Relaxed structures from a DFT study of the aqueous cleavage of the Si-Br bond of Si(SiH3)3-Br (a cluster model of silicon after a halogen's etch) by water (helped by HF); 3 further explicit waters

They can include metastable forms and fragments. Learned potentials proposed many of the starting structures.

The reactants' complex (1 Br, 1 F, 18 H, 4 O and 4 Si atoms, singlet), relaxed in B3LYP-D4 in a continuum of water:
28
pbc="F F F"
Si 0.116 3.024 1.088
Si -0.229 1.924 -0.954
Si -1.813 0.195 -1.029
Si 1.673 1.6 -2.289
Br -1.465 3.595 -2.066
O -1.612 -2.838 1.899
F -0.183 -4.03 0.378
O -0.608 -0.421 2.312
O 1.557 -2.374 -0.936
O 1.241 -0.025 0.357
H -1.184 3.157 1.796
H 0.632 4.386 0.79
H 1.085 2.33 1.971
H -2.964 0.547 -0.157
H -1.267 -1.118 -0.615
H -2.297 0.091 -2.431
H 1.709 0.203 -2.792
H 2.906 1.864 -1.504
H 1.65 2.521 -3.456
H -2.489 -2.702 1.507
H -1.244 -1.919 2.071
H -0.805 -3.512 1.02
H -0.206 -0.306 3.186
H 0.127 -0.285 1.662
H 1.254 -2.274 -1.851
H 0.918 -2.993 -0.52
H 1.386 -0.883 -0.125
H 2.112 0.243 0.686

The products' complex (1 Br, 1 F, 18 H, 4 O and 4 Si atoms, singlet), relaxed in B3LYP-D4 in a continuum of water:
28
pbc="F F F"
Si 2.524 0.903 2.669
Si 1.224 -0.194 1.044
Si 2.619 -1.506 -0.323
Si -0.356 -1.57 2.119
Br 0.604 0.767 -3.046
O -1.913 2.77 -2.161
F -3.045 -0.689 -0.447
O -1.337 -1.6 -1.859
O 0.415 0.991 0.145
O -2.068 1.643 0.112
H 1.666 1.739 3.551
H 3.538 1.782 2.028
H 3.224 -0.107 3.506
H 1.847 -2.313 -1.3
H 3.35 -2.434 0.583
H 3.613 -0.674 -1.049
H -1.417 -0.741 2.75
H -0.994 -2.526 1.179
H 0.339 -2.344 3.183
H -2.692 2.648 -2.727
H -1.198 2.235 -2.58
H -2.525 0.765 -0.043
H -0.772 -0.892 -2.261
H -1.715 -2.091 -2.607
H 0.552 0.981 -0.839
H -2.315 -1.088 -1.074
H -2.086 2.138 -0.802
H -1.082 1.406 0.248

An intermediate (1 Br, 1 F, 18 H, 4 O and 4 Si atoms, singlet), relaxed in B3LYP-D4 in a continuum of water:
28
pbc="F F F"
Si -0.39 -2.252 -1.294
Si -0.957 -1.292 0.766
Si -1.577 0.965 0.783
Si -2.116 -2.678 2.258
Br -3.575 -1.406 -0.533
O 2.245 1.817 -1.088
F 0.587 -1.213 1.526
O 0.294 1.46 -2.739
O 2.821 -0.258 0.281
O 1.551 3.717 0.514
H -0.718 -1.369 -2.442
H -1.056 -3.565 -1.486
H 1.084 -2.498 -1.343
H -2.816 1.196 1.568
H -0.499 1.779 1.425
H -1.767 1.513 -0.585
H -2.574 -3.931 1.605
H -3.285 -1.987 2.861
H -1.214 -3.074 3.381
H 1.977 2.559 -0.439
H 2.283 4.031 1.069
H 1.464 1.645 -1.723
H 0.303 0.576 -3.142
H -0.561 1.511 -2.279
H 2.041 -0.617 0.755
H 2.446 0.963 -0.547
H 3.126 -0.981 -0.29
H 0.883 3.388 1.139

An intermediate (1 Br, 1 F, 18 H, 4 O and 4 Si atoms, singlet), relaxed in B3LYP-D4 in a continuum of water:
28
pbc="F F F"
Si -2.88 -1.17 -0.799
Si -0.825 -0.181 -1.324
Si -0.834 1.608 -2.832
Si 1.098 -1.509 -1.202
Br -1.193 -1.66 -3.71
O -0.618 -0.618 2.457
F 3.171 1.105 1.982
O 1.404 2.38 0.367
O 2.041 -0.714 3.089
O -0.621 0.818 0.245
H -2.769 -2.65 -0.787
H -3.333 -0.74 0.556
H -3.923 -0.761 -1.772
H 0.27 1.479 -3.815
H -0.646 2.899 -2.106
H -2.131 1.681 -3.55
H 0.751 -2.951 -1.135
H 1.987 -1.274 -2.368
H 1.873 -1.175 0.028
H -1.181 -0.253 3.16
H -0.972 -1.507 2.284
H 2.094 1.943 0.915
H 0.189 1.451 0.294
H 1.807 2.503 -0.508
H 1.068 -0.69 2.905
H 2.132 -0.654 4.053
H 2.689 0.339 2.463
H -0.649 0.301 1.108
